Relaxed surfaces of Lu2Mg2HfGa2GeO12 (Ibca)

Miller indices refer to the conventional cell with roughly a = 12.2 Å, b = 12.2 Å, c = 12.1 Å. A slab's termination, or an adsorbate's site, needn't be the most stable one. Unless it was free, the lattice is the bulk crystal's, which may come from another functional.

A (011) slab (16 Ga, 8 Ge, 8 Hf, 16 Lu, 16 Mg and 96 O atoms), relaxed in r2SCAN with the first 92 atoms held:
160
Lattice="10.6371 0 0 3.471 10.0548 0 0 0 33.4084" pbc="T T F"
O 4.713 1.021 11.861
O 7.39 3.86 11.944
O 7.374 1.076 11.951
O 4.707 3.746 11.992
Mg 0.7 0.499 12.171
Ge 7.771 5.539 12.192
O 9.498 5.929 12.203
Lu 11.298 4.262 12.296
O 5.945 9.001 12.263
Ga 7.745 9.31 12.261
O 10.075 2.416 12.715
O 2.127 2.356 12.796
O 4.647 6.713 13.014
O 10.943 8.19 12.985
Lu 6.071 2.365 13.311
Ga 4.225 4.955 13.311
Lu 13.125 7.393 13.311
Ga 11.279 9.983 13.311
O 2.426 5.131 13.608
O 13.084 9.716 13.636
O 7.367 6.091 13.825
O 8.187 8.652 13.906
Lu 6.044 8.098 14.325
O 1.584 0.289 14.418
Ge 2.517 1.794 14.429
Ga 9.597 3.05 14.36
O 10.477 4.65 14.358
Mg 9.588 6.833 14.45
O 5.211 4.105 14.629
O 6.864 0.713 14.67
O 4.228 1.606 14.677
O 7.785 3.21 14.76
O 11.732 6.954 15.235
O 3.828 7.971 15.214
Hf 6.887 4.908 15.476
Mg 12.205 4.908 15.476
Mg 8.622 9.936 15.476
Hf 13.941 9.936 15.476
O 9.945 1.845 15.738
O 2.042 2.862 15.717
O 5.988 6.606 16.192
O 8.562 5.711 16.323
O 9.545 8.21 16.275
O 6.909 9.103 16.282
Mg 4.186 2.983 16.502
Ge 11.256 8.022 16.523
O 12.189 9.527 16.534
Lu 7.729 1.718 16.627
O 3.296 5.166 16.594
Ga 4.176 6.767 16.592
O 5.586 1.164 17.046
O 6.406 3.726 17.127
O 0.69 0.1 17.316
O 11.347 4.686 17.344
Lu 11.285 2.423 17.641
Ga 9.548 4.861 17.641
Lu 7.702 7.451 17.641
Ga 5.965 9.888 17.641
O 9.127 3.103 17.938
O 2.831 1.626 17.967
O 3.698 7.4 18.237
O 11.646 7.46 18.156
Ga 6.029 0.506 18.691
O 7.829 0.815 18.689
O 4.275 3.887 18.749
Lu 2.475 5.554 18.656
Ge 6.002 4.278 18.76
Mg 13.073 9.317 18.78
O 6.383 5.957 19.008
O 9.066 6.07 18.96
O 6.399 8.74 19.001
O 9.06 8.795 19.09
O 1.632 3.501 19.544
O 10.416 1.249 19.566
Hf 3.318 2.365 19.807
Mg 8.636 2.365 19.807
Mg 5.053 7.392 19.807
Hf 10.372 7.392 19.807
O 6.857 3.48 20.047
O 5.004 1.228 20.069
O 11.684 5.989 20.523
O 3.708 6.044 20.612
O 3.723 8.827 20.606
O 11.677 8.714 20.654
Mg 7.671 5.467 20.833
Ge 0.633 0.451 20.854
O 2.36 0.842 20.864
O 9.444 3.914 20.924
Ga 11.244 4.223 20.922
Lu 7.632 9.23 20.958
O 6.408 7.384 21.377
O 9.097 7.324 21.458
O 10.601 3.9 7.752
O 8.292 9.627 8.535
O 7.678 5.176 8.66
Ga 9.468 4.813 8.819
Ga 6.609 9.94 8.991
Lu 11.284 2.691 9.212
Lu 7.76 7.3 9.198
O 9.879 6.585 9.346
O 5.862 8.36 9.272
O 7.681 2.141 9.493
Mg 6.571 3.752 9.454
O 4.989 2.529 9.562
O 2.34 1.323 9.669
Lu 6.222 0.725 9.938
O 4.352 6.098 9.852
O 11.416 9.014 9.901
O 10.245 0.984 10.349
Ga 2.804 5.574 10.294
O 10.024 3.848 10.436
O 2.126 3.879 10.394
Ge 12.958 9.514 10.356
O 8.824 8.61 10.918
Hf 3.626 2.479 10.95
O 6.987 6.556 11.049
Mg 5.179 7.49 11.046
Hf 10.415 7.407 11.081
Mg 8.691 2.482 11.174
O 12.187 6.361 11.358
O 3.329 8.6 11.381
O 3.97 3.161 21.586
O 8.14 1.638 21.665
Lu 6.002 2.266 21.911
Ga 4.256 4.936 21.907
Lu 13.078 7.408 21.97
Ga 11.273 9.904 22
O 5.993 0.079 22.261
O 6.1 4.691 22.321
O 10.838 0.991 22.473
O 11.519 3.674 22.648
Lu 9.55 2.847 22.889
O 11.335 6.467 23.035
Ge 9.644 6.77 23.092
Ga 5.916 7.991 23.087
O 6.995 9.489 23.06
O 3.372 5.581 23.345
O 12.216 9.113 23.337
O 8.714 5.256 23.414
O 4.086 8.171 23.372
Mg 2.556 1.265 23.479
O 4.663 1.805 23.944
O 7.28 2.927 24.021
Mg 12.239 4.906 24.034
Hf 6.822 4.955 24.106
Mg 8.757 9.724 24.113
O 9.439 7.872 24.389
Hf 14.05 9.952 24.422
O 6.148 6.762 24.475
O 9.501 1.657 24.796
O 2.456 3.164 24.784
Ge 4.124 3.187 24.823
O 1.695 0.357 24.902
Ga 7.736 1.426 24.983
Mg 11.504 8.084 25.054
Lu 3.723 6.816 25.189
O 6.792 0.055 25.416
O 5.182 4.399 25.404
O 12.422 6.252 25.444
O 13.44 8.659 25.762
